Relaxed structures: P-6m2 WC(10-10) on P-3m1 La2O3(0001)

5 cells of WC(10-10) on 3 of La2O3(0001), with [1-213] along [11-20]; the film is strained by +0.9% and −3.6% in the plane and +0.8% along its normal. The learned potential PET-MAD placed the film on the substrate, for up to three pairs of terminations. DFT then relaxed up to 6 Å on each side of the interface, with the rest of the substrate held and the rest of the film rigid, and the same atoms of each slab alone.

The interface (25 C, 18 La, 27 O and 25 W atoms), relaxed in r2SCAN+rVV10:
95
Lattice="3.9241 0 0 -1.9621 10.1951 0 0 0 43.2" pbc="T T F"
O -0.001 2.262 6.954
O 1.961 5.66 6.954
O -0.001 9.059 6.954
La 1.959 1.127 7.582
La -0.003 4.525 7.582
La 1.959 7.924 7.582
O 0.003 0.007 9.117
O 1.965 3.405 9.117
O 0.003 6.803 9.117
La -0.003 2.263 10.611
La 1.959 5.662 10.611
La -0.003 9.06 10.611
O 1.964 1.134 11.284
O 0.002 4.532 11.284
O 1.964 7.931 11.284
O 0 2.266 13.05
O 1.962 5.664 13.05
O 0 9.062 13.05
La 1.962 1.133 13.708
La 0 4.531 13.708
La 1.962 7.929 13.708
O 0 0 15.199
O 1.962 3.398 15.199
O 0 6.797 15.199
La 0 2.266 16.689
La 1.962 5.664 16.689
La 0 9.062 16.689
O 1.962 1.133 17.348
O 0 4.531 17.348
O 1.962 7.929 17.348
O 0 9.1 19.106
O 0.002 2.193 19.195
O 1.959 5.679 19.16
La 1.966 1.137 19.841
La -0.005 4.491 19.835
La 1.966 7.94 19.75
O 1.968 3.484 21.114
O -0.021 7.019 21.425
O 1.962 9.773 21.404
O 1.966 1.161 22.689
La -0.001 9.099 22.713
La 0.004 2.299 22.768
La 1.974 5.628 22.762
O 0.003 4.555 22.873
O 1.962 7.94 23.995
C 1.962 7.888 25.381
C 0.003 1.774 25.487
C 1.962 3.825 25.465
C 0.012 5.9 25.51
C -0.009 9.876 25.507
W 1.961 1.78 26.182
W 0 3.811 26.192
W 1.966 5.823 26.229
W 0 7.89 26.23
W 1.956 9.954 26.211
C 0.985 0.756 27.886
C 2.942 2.793 27.88
C 0.974 4.824 27.897
C -0.984 6.873 27.899
C 0.988 8.91 27.894
W 2.946 0.753 28.744
W 0.981 2.791 28.74
W 2.94 4.829 28.75
W 0.98 6.87 28.754
W -0.979 8.91 28.751
C 0.001 1.771 30.432
C 1.963 3.81 30.432
C 0.001 5.849 30.432
C 1.963 7.888 30.432
C 0.001 9.927 30.432
W 1.961 1.774 31.289
W -0.001 3.813 31.289
W 1.961 5.852 31.289
W -0.001 7.891 31.289
W 1.961 9.93 31.289
C 0.978 0.752 32.966
C 2.94 2.791 32.966
C 0.978 4.83 32.966
C -0.984 6.869 32.966
C 0.978 8.908 32.966
W 2.941 0.756 33.836
W 0.979 2.795 33.836
W 2.941 4.834 33.836
W 0.979 6.873 33.836
W -0.983 8.912 33.836
C -0.003 1.775 35.536
C 1.959 3.814 35.536
C -0.003 5.853 35.536
C 1.959 7.892 35.536
C -0.003 9.931 35.536
W 1.96 1.778 36.296
W -0.002 3.817 36.296
W 1.96 5.856 36.296
W -0.002 7.895 36.296
W 1.96 9.934 36.296

The strained slab of P-6m2 WC(10-10) alone (25 C and 25 W atoms), relaxed in r2SCAN+rVV10:
50
Lattice="3.9241 0 0 -1.9621 10.1951 0 0 0 24" pbc="T T F"
C -0.07 1.858 6.621
C 1.891 3.897 6.621
C -0.071 5.936 6.621
C 1.891 7.975 6.621
C -0.071 10.014 6.621
W 1.892 1.858 7.265
W -0.07 3.897 7.265
W 1.892 5.936 7.265
W -0.071 7.975 7.265
W 1.892 10.014 7.265
C 0.91 0.838 8.969
C 2.872 2.877 8.969
C 0.91 4.916 8.969
C -1.052 6.955 8.969
C 0.91 8.994 8.969
W 2.873 0.838 9.821
W 0.91 2.877 9.821
W 2.873 4.916 9.821
W 0.91 6.955 9.821
W -1.052 8.994 9.821
C -0.07 1.856 11.504
C 1.892 3.895 11.504
C -0.07 5.934 11.504
C 1.892 7.973 11.504
C -0.07 10.012 11.504
W 1.89 1.86 12.361
W -0.072 3.899 12.361
W 1.89 5.938 12.361
W -0.072 7.977 12.361
W 1.89 10.016 12.361
C 0.907 0.837 14.038
C 2.87 2.876 14.038
C 0.907 4.915 14.038
C -1.054 6.954 14.038
C 0.908 8.993 14.038
W 2.87 0.842 14.908
W 0.908 2.881 14.908
W 2.87 4.92 14.908
W 0.908 6.959 14.908
W -1.054 8.998 14.908
C -0.074 1.86 16.607
C 1.888 3.899 16.607
C -0.074 5.939 16.607
C 1.888 7.978 16.607
C -0.074 10.017 16.607
W 1.89 1.863 17.368
W -0.072 3.902 17.368
W 1.89 5.941 17.368
W -0.072 7.98 17.368
W 1.89 10.019 17.368
